Relaxed point defects in W4Se4S4Mg3Cl6 (P3)

Each is one defect in a periodic cell, named by the atoms that it adds and removes. Nearby atoms may have rearranged, and its site needn't be the most stable one. Unless it was free, the lattice is the bulk crystal's, which may come from another functional.

One Cl vacancy (Cl41Mg21S28Se28W28, charge +1), relaxed in r2SCAN+rVV10:
146
Lattice="-6.4195 0 12.71 -9.6293 -5.5595 -12.71 -3.2098 -16.6785 0" pbc="T T T"
W -11.236 -13.896 -12.693
W -9.63 -5.559 -12.69
S -12.844 -20.387 -11.151
S -11.232 -17.608 -11.157
S -11.236 -12.038 -11.174
Se -9.635 -9.271 -10.967
Cl -11.86 -16.532 -7.827
Cl -8.641 -7.561 -7.83
Cl -8.571 -14.867 -7.708
Cl -11.778 -12.955 -7.728
Cl -8.573 -11.161 -7.724
Cl -11.781 -9.279 -7.73
Cl -11.731 -5.546 -7.711
Cl -11.649 -20.383 -7.592
Mg -10.848 -18.276 -6.577
Mg -7.638 -5.813 -6.579
Mg -13.931 -20.377 -6.363
Mg -13.97 -16.62 -6.395
Mg -10.718 -14.758 -6.395
Mg -13.909 -12.959 -6.394
Mg -7.491 -12.996 -6.388
Mg -10.711 -11.122 -6.395
Mg -7.511 -9.345 -6.397
Mg -10.749 -7.459 -6.397
Cl -12.799 -18.487 -5.083
Cl -9.681 -16.695 -5.082
Cl -12.846 -14.808 -5.059
Cl -6.428 -11.134 -5.053
Cl -9.642 -9.276 -5.06
Cl -12.836 -7.414 -5.051
Cl -6.482 -7.398 -5.083
Cl -9.589 -5.593 -5.082
Cl -16.028 -20.376 -5.037
Cl -6.426 -14.85 -5.036
Cl -9.636 -12.973 -5.05
Cl -12.841 -11.116 -5.049
Se -14.446 -17.602 -1.692
Se -11.237 -17.6 -1.702
Se -8.021 -17.594 -1.708
Se -16.05 -14.829 -1.694
Se -9.631 -14.822 -1.698
Se -14.439 -12.049 -1.698
Se -11.234 -12.043 -1.695
Se -8.024 -12.047 -1.693
Se -4.814 -12.045 -1.689
Se -12.841 -9.266 -1.694
Se -6.425 -9.271 -1.7
Se -14.443 -6.482 -1.69
Se -11.237 -6.489 -1.693
Se -8.031 -6.489 -1.705
Se -4.811 -6.492 -1.712
Se -9.64 -3.708 -1.701
Se -3.205 -3.706 -1.711
Se -1.599 -0.924 -1.697
S -16.052 -20.385 -1.482
S -12.84 -14.826 -1.488
S -6.417 -14.821 -1.485
S -9.634 -9.267 -1.488
S -3.209 -9.271 -1.49
S -6.422 -3.705 -1.521
W -17.655 -19.46 0.031
W -14.446 -19.455 0.023
W -16.049 -16.678 0.021
W -12.838 -16.678 0.022
W -9.63 -16.678 0.006
W -6.417 -16.678 0.017
W -14.446 -13.901 0.021
W -11.236 -13.897 0.021
W -8.026 -13.901 0.023
W -4.815 -13.896 0.03
W -16.047 -11.119 0.013
W -12.84 -11.119 0.014
W -9.628 -11.119 0.023
W -6.421 -11.118 0.016
W -3.209 -11.118 0.027
W -14.445 -8.338 0.022
W -11.236 -8.34 0.025
W -8.027 -8.337 0.016
W -4.818 -8.34 0.011
W -12.836 -5.559 0.027
W -9.63 -5.56 0.01
W -6.418 -5.558 -0.001
W -3.21 -5.559 -0.002
W -8.024 -2.781 0.005
W -4.816 -2.777 -0.003
W -1.606 -2.782 0.012
S -11.228 -17.614 1.539
S -8.023 -17.608 1.533
S -16.056 -14.821 1.548
S -9.635 -14.83 1.544
S -8.023 -12.05 1.548
S -14.445 -12.049 1.544
S -11.233 -12.042 1.547
S -12.845 -9.268 1.549
S -6.424 -9.262 1.542
S -14.441 -6.484 1.55
S -8.015 -6.478 1.537
S -4.815 -6.486 1.529
S -9.628 -3.705 1.538
S -3.22 -3.707 1.529
S -1.607 -0.936 1.545
S -14.44 -17.602 1.554
S -4.815 -12.038 1.553
S -11.228 -6.489 1.553
Se -3.215 -9.257 1.746
Se -6.414 -3.707 1.725
Se -16.046 -20.385 1.757
Se -12.84 -14.825 1.751
Se -6.423 -14.829 1.752
Se -9.628 -9.264 1.75
Cl -8.392 -3.7 4.879
Cl -11.785 -16.701 5.001
Cl -8.542 -14.826 4.995
Cl -11.783 -12.99 4.996
Cl -5.326 -12.972 5.001
Cl -8.569 -11.1 4.996
Cl -11.782 -9.242 5.001
Cl -5.379 -9.234 4.987
Cl -8.591 -7.384 5.002
Cl -5.333 -5.559 4.981
Cl -5.31 -1.842 4.984
Cl -15.041 -18.637 5.119
Cl -11.831 -5.456 5.119
Mg -10.407 -3.706 6.13
Mg -13.894 -16.664 6.35
Mg -7.471 -16.666 6.321
Mg -10.694 -14.824 6.318
Mg -7.496 -12.966 6.318
Mg -10.703 -11.126 6.318
Mg -7.51 -9.254 6.323
Mg -7.425 -5.576 6.314
Mg -4.272 -3.711 6.314
Mg -7.412 -1.83 6.313
Mg -10.696 -7.435 6.35
Cl -12.823 -18.591 7.627
Cl -9.622 -5.504 7.627
Cl -6.406 -3.708 7.649
Cl -9.614 -16.676 7.657
Cl -9.631 -12.972 7.657
Cl -6.431 -11.106 7.658
Cl -9.649 -9.251 7.674
Cl -6.42 -7.406 7.659
Se -9.631 -14.825 11.024
Se -8.023 -12.049 11.024
Se -8.021 -6.487 11.005
S -6.415 -3.706 11.216

One Cl vacancy (Cl41Mg21S28Se28W28, charge -1), relaxed in r2SCAN+rVV10:
146
Lattice="-6.4195 0 12.71 -9.6293 -5.5595 -12.71 -3.2098 -16.6785 0" pbc="T T T"
W -11.235 -13.895 -12.671
W -9.629 -5.559 -12.681
S -12.844 -20.384 -11.152
S -11.231 -17.61 -11.148
S -11.234 -12.041 -11.143
Se -9.63 -9.263 -10.939
Cl -11.872 -20.381 -7.767
Cl -11.76 -16.693 -7.658
Cl -8.544 -14.788 -7.707
Cl -11.775 -12.965 -7.699
Cl -8.56 -11.092 -7.699
Cl -11.763 -9.253 -7.699
Cl -11.808 -5.56 -7.704
Cl -8.539 -7.363 -7.648
Mg -13.899 -20.384 -6.383
Mg -13.855 -16.702 -6.382
Mg -10.705 -14.876 -6.384
Mg -13.91 -12.973 -6.371
Mg -7.493 -12.961 -6.374
Mg -10.696 -11.108 -6.372
Mg -7.488 -9.203 -6.376
Mg -10.658 -7.38 -6.374
Mg -10.525 -18.845 -6.173
Mg -7.333 -5.282 -6.212
Cl -16.076 -20.386 -5.036
Cl -12.862 -18.553 -5.015
Cl -9.609 -16.667 -5.018
Cl -12.848 -14.812 -5.02
Cl -6.412 -14.801 -5.037
Cl -9.636 -12.968 -5.04
Cl -12.84 -11.109 -5.034
Cl -6.421 -11.108 -5.037
Cl -9.63 -9.265 -5.021
Cl -12.839 -7.41 -5.036
Cl -6.388 -7.421 -5.017
Cl -9.657 -5.537 -5.015
Se -14.445 -17.601 -1.684
Se -11.232 -17.603 -1.686
Se -8.023 -17.601 -1.683
Se -16.051 -14.824 -1.679
Se -9.632 -14.823 -1.679
Se -14.443 -12.045 -1.676
Se -11.234 -12.042 -1.676
Se -8.023 -12.046 -1.678
Se -4.815 -12.042 -1.681
Se -12.842 -9.268 -1.679
Se -6.421 -9.267 -1.68
Se -14.444 -6.485 -1.682
Se -11.234 -6.489 -1.684
Se -8.024 -6.486 -1.686
Se -4.81 -6.489 -1.682
Se -9.633 -3.707 -1.688
Se -3.209 -3.707 -1.682
Se -1.603 -0.928 -1.68
S -16.049 -20.385 -1.477
S -12.839 -14.822 -1.472
S -6.421 -14.825 -1.473
S -9.629 -9.267 -1.472
S -3.209 -9.265 -1.472
S -6.418 -3.706 -1.491
W -17.655 -19.459 0.034
W -14.445 -19.456 0.032
W -16.049 -16.678 0.028
W -12.837 -16.677 0.034
W -9.629 -16.678 0.028
W -6.417 -16.678 0.037
W -14.445 -13.899 0.04
W -11.235 -13.896 0.04
W -8.026 -13.9 0.039
W -4.816 -13.896 0.035
W -16.047 -11.118 0.043
W -12.839 -11.118 0.035
W -9.626 -11.118 0.041
W -6.419 -11.118 0.032
W -3.207 -11.118 0.037
W -14.446 -8.336 0.039
W -11.235 -8.34 0.036
W -8.025 -8.336 0.037
W -4.815 -8.34 0.038
W -12.837 -5.559 0.034
W -9.629 -5.559 0.024
W -6.417 -5.556 0.03
W -3.21 -5.558 0.031
W -8.023 -2.783 0.027
W -4.818 -2.779 0.031
W -1.606 -2.781 0.039
S -14.44 -17.602 1.557
S -11.232 -17.613 1.557
S -8.023 -17.604 1.56
S -16.054 -14.827 1.564
S -9.634 -14.828 1.564
S -14.442 -12.05 1.569
S -11.231 -12.041 1.567
S -8.021 -12.05 1.566
S -4.811 -12.042 1.563
S -12.843 -9.263 1.565
S -6.424 -9.264 1.564
S -14.441 -6.48 1.563
S -11.23 -6.488 1.557
S -8.021 -6.478 1.558
S -4.815 -6.487 1.562
S -9.631 -3.706 1.556
S -3.218 -3.705 1.562
S -1.602 -0.929 1.564
Se -16.048 -20.384 1.764
Se -12.839 -14.828 1.768
Se -6.419 -14.826 1.767
Se -9.629 -9.263 1.768
Se -3.21 -9.266 1.769
Se -6.422 -3.706 1.76
Cl -14.934 -18.449 4.948
Cl -11.72 -5.645 4.941
Cl -11.757 -16.652 5.002
Cl -8.568 -14.819 5.005
Cl -11.765 -12.964 5.005
Cl -5.381 -12.97 5.006
Cl -8.558 -11.123 5.007
Cl -11.754 -9.288 5.006
Cl -5.339 -9.266 5.011
Cl -8.537 -7.439 5.006
Cl -5.353 -5.551 5.011
Cl -8.589 -3.71 5.048
Cl -5.365 -1.858 5.008
Mg -13.923 -16.688 6.325
Mg -7.5 -16.682 6.335
Mg -10.709 -14.829 6.335
Mg -7.483 -12.973 6.337
Mg -10.699 -11.108 6.337
Mg -7.48 -9.264 6.337
Mg -10.701 -7.397 6.328
Mg -7.534 -5.526 6.329
Mg -4.288 -3.697 6.336
Mg -7.545 -1.884 6.328
Mg -11.055 -3.711 6.529
Cl -12.851 -18.502 7.69
Cl -9.636 -16.681 7.671
Cl -9.63 -12.97 7.671
Cl -6.411 -11.118 7.671
Cl -9.614 -9.282 7.675
Cl -6.422 -7.403 7.674
Cl -9.637 -5.582 7.693
Cl -6.411 -3.701 7.69
Se -9.632 -14.826 11.026
Se -8.024 -12.046 11.027
Se -8.023 -6.483 11.033
S -6.419 -3.707 11.241

One Cl vacancy (Cl41Mg21S28Se28W28, atomic moments summing to 0.2 μB), relaxed in r2SCAN+rVV10:
146
Lattice="-6.4195 0 12.71 -9.6293 -5.5595 -12.71 -3.2098 -16.6785 0" pbc="T T T"
W -11.235 -13.897 -12.687
W -9.628 -5.559 -12.693
S -12.844 -20.385 -11.161
S -11.232 -17.609 -11.161
S -11.233 -12.042 -11.162
Se -9.63 -9.266 -10.957
Cl -11.779 -20.382 -7.711
Cl -11.761 -16.694 -7.688
Cl -8.559 -14.822 -7.699
Cl -11.771 -12.977 -7.7
Cl -8.562 -11.108 -7.701
Cl -11.767 -9.259 -7.701
Cl -8.553 -7.394 -7.691
Cl -11.773 -5.555 -7.699
Mg -13.916 -20.383 -6.372
Mg -10.678 -18.566 -6.367
Mg -13.902 -16.68 -6.369
Mg -10.702 -14.83 -6.37
Mg -13.911 -12.973 -6.376
Mg -7.49 -12.968 -6.375
Mg -10.7 -11.113 -6.376
Mg -7.493 -9.254 -6.371
Mg -10.695 -7.408 -6.37
Mg -7.473 -5.521 -6.373
Cl -16.055 -20.383 -5.033
Cl -12.83 -18.541 -5.03
Cl -9.627 -16.689 -5.03
Cl -12.84 -14.823 -5.031
Cl -6.42 -14.819 -5.034
Cl -9.631 -12.97 -5.037
Cl -12.842 -11.116 -5.038
Cl -6.421 -11.112 -5.037
Cl -9.631 -9.261 -5.032
Cl -12.841 -7.409 -5.037
Cl -6.419 -7.392 -5.033
Cl -9.619 -5.547 -5.032
Se -14.446 -17.602 -1.695
Se -11.235 -17.604 -1.698
Se -8.024 -17.6 -1.697
Se -16.052 -14.826 -1.694
Se -9.632 -14.824 -1.696
Se -14.443 -12.047 -1.693
Se -11.235 -12.043 -1.693
Se -8.024 -12.047 -1.694
Se -4.815 -12.043 -1.693
Se -12.842 -9.267 -1.694
Se -6.422 -9.267 -1.695
Se -14.445 -6.484 -1.693
Se -11.235 -6.488 -1.695
Se -8.027 -6.486 -1.697
Se -4.812 -6.49 -1.697
Se -9.635 -3.708 -1.698
Se -3.21 -3.707 -1.698
Se -1.603 -0.928 -1.695
S -16.05 -20.385 -1.487
S -12.84 -14.824 -1.487
S -6.42 -14.825 -1.487
S -9.631 -9.266 -1.487
S -3.21 -9.267 -1.487
S -6.42 -3.706 -1.507
W -17.654 -19.46 0.023
W -14.444 -19.456 0.021
W -16.048 -16.679 0.016
W -12.837 -16.678 0.021
W -9.628 -16.678 0.013
W -6.416 -16.678 0.022
W -14.445 -13.901 0.024
W -11.235 -13.897 0.023
W -8.025 -13.901 0.023
W -4.815 -13.897 0.023
W -16.046 -11.119 0.023
W -12.838 -11.119 0.017
W -9.627 -11.119 0.024
W -6.419 -11.119 0.016
W -3.207 -11.119 0.023
W -14.444 -8.337 0.023
W -11.235 -8.341 0.023
W -8.025 -8.337 0.022
W -4.815 -8.341 0.022
W -12.836 -5.559 0.023
W -9.629 -5.56 0.013
W -6.417 -5.557 0.014
W -3.209 -5.559 0.013
W -8.023 -2.782 0.013
W -4.817 -2.779 0.014
W -1.605 -2.781 0.022
S -14.44 -17.602 1.549
S -11.231 -17.612 1.544
S -8.023 -17.605 1.544
S -16.054 -14.826 1.549
S -9.634 -14.828 1.548
S -8.022 -12.05 1.549
S -14.442 -12.05 1.55
S -11.231 -12.043 1.55
S -4.812 -12.042 1.55
S -12.843 -9.266 1.549
S -6.424 -9.266 1.548
S -14.441 -6.483 1.55
S -11.231 -6.489 1.548
S -8.02 -6.481 1.544
S -4.814 -6.488 1.544
S -9.631 -3.706 1.544
S -3.217 -3.706 1.544
S -1.603 -0.931 1.549
Se -6.42 -3.707 1.743
Se -16.048 -20.385 1.752
Se -12.839 -14.827 1.752
Se -6.42 -14.827 1.752
Se -9.629 -9.265 1.752
Se -3.21 -9.266 1.752
Cl -14.977 -18.521 4.997
Cl -11.776 -16.676 5.01
Cl -8.558 -14.824 5.006
Cl -11.774 -12.972 5.006
Cl -5.349 -12.973 5.01
Cl -8.563 -11.114 5.006
Cl -11.77 -9.259 5.01
Cl -5.344 -9.269 5.01
Cl -8.564 -7.411 5.01
Cl -11.769 -5.563 4.998
Cl -5.361 -5.555 5.01
Cl -8.582 -3.704 5.021
Cl -5.361 -1.855 5.01
Mg -13.91 -16.671 6.337
Mg -7.494 -16.676 6.335
Mg -10.704 -14.823 6.332
Mg -7.49 -12.972 6.332
Mg -10.7 -11.113 6.333
Mg -7.492 -9.265 6.334
Mg -10.699 -7.412 6.338
Mg -7.499 -5.552 6.341
Mg -10.745 -3.703 6.34
Mg -4.286 -3.704 6.334
Mg -7.499 -1.855 6.34
Cl -12.858 -18.533 7.678
Cl -9.635 -16.676 7.674
Cl -9.632 -12.969 7.67
Cl -6.42 -11.119 7.673
Cl -9.63 -9.265 7.677
Cl -6.423 -7.41 7.673
Cl -9.647 -5.552 7.68
Cl -6.424 -3.703 7.68
Se -9.632 -14.826 11.016
Se -8.024 -12.047 11.016
Se -8.024 -6.484 11.015
S -6.419 -3.707 11.223
